Relaxed structures: F-43m BN(110) on Pnma YAlO3(100)

4 cells of BN(110) on 1 of YAlO3(100), with [1-10] along [001]; the film is strained by +1.9% and +1.2% in the plane and −0.2% along its normal. The learned potential PET-MAD placed the film on the substrate, for up to three pairs of terminations. DFT then relaxed up to 6 Å on each side of the interface, with the rest of the substrate held and the rest of the film rigid, and the same atoms of each slab alone.

The strained slab of F-43m BN(110) alone (44 B and 44 N atoms), relaxed in r2SCAN+rVV10:
88
Lattice="5.168 0 0 0 7.3587 0 0 0 25.92" pbc="T T F"
N 0.127 1.36 6.62
N 2.711 1.359 6.623
N 0.128 5.033 6.626
N 2.71 5.032 6.622
B 1.418 0.694 6.823
B 4.003 0.695 6.825
B 1.419 4.37 6.83
B 4.003 4.371 6.827
B 0.129 2.354 7.813
B 2.712 2.357 7.813
N 1.419 3.242 7.838
N 4.006 3.242 7.834
B 0.127 6.038 7.812
B 2.712 6.033 7.811
N 1.422 6.924 7.832
N 4.001 6.924 7.833
N 2.71 1.427 9.149
N 0.129 5.11 9.149
B 1.421 0.509 9.158
B 4.002 0.511 9.158
N 0.129 1.425 9.15
B 1.418 4.192 9.16
B 4.007 4.192 9.159
N 2.712 5.104 9.15
B 0.128 2.343 10.412
B 2.712 2.343 10.412
N 1.42 3.263 10.412
N 4.004 3.263 10.412
B 0.128 6.023 10.412
B 2.712 6.023 10.412
N 1.42 6.943 10.412
N 4.004 6.943 10.412
B 1.42 0.504 11.686
B 4.004 0.504 11.686
N 0.128 1.423 11.686
N 2.712 1.423 11.686
B 1.42 4.183 11.686
B 4.004 4.183 11.686
N 0.128 5.103 11.686
N 2.712 5.103 11.686
B 0.128 2.343 12.96
B 2.712 2.343 12.96
N 1.42 3.263 12.96
N 4.004 3.263 12.96
B 0.128 6.023 12.96
B 2.712 6.023 12.96
N 1.42 6.943 12.96
N 4.004 6.943 12.96
B 1.42 0.504 14.234
B 4.004 0.504 14.234
N 0.128 1.423 14.234
N 2.712 1.423 14.234
B 1.42 4.183 14.234
B 4.004 4.183 14.234
N 0.128 5.103 14.234
N 2.712 5.103 14.234
B 0.128 2.343 15.508
B 2.712 2.343 15.508
N 1.42 3.263 15.508
N 4.004 3.263 15.508
B 0.128 6.023 15.508
B 2.712 6.023 15.508
N 1.42 6.943 15.508
N 4.004 6.943 15.508
B 1.421 0.509 16.754
B 4.005 0.509 16.754
N 0.128 1.424 16.769
N 2.712 1.424 16.769
B 1.421 4.188 16.754
B 4.005 4.188 16.754
N 0.128 5.104 16.769
N 2.712 5.104 16.769
B 0.128 2.348 18.096
B 2.712 2.348 18.096
N 1.42 3.237 18.082
N 4.004 3.237 18.082
B 0.128 6.027 18.096
B 2.712 6.027 18.096
N 1.42 6.916 18.082
N 4.004 6.916 18.082
B 1.42 0.697 19.081
B 4.005 0.697 19.081
B 1.42 4.377 19.081
B 4.005 4.377 19.081
N 0.129 1.352 19.292
N 2.713 1.352 19.292
N 0.129 5.032 19.292
N 2.713 5.032 19.292
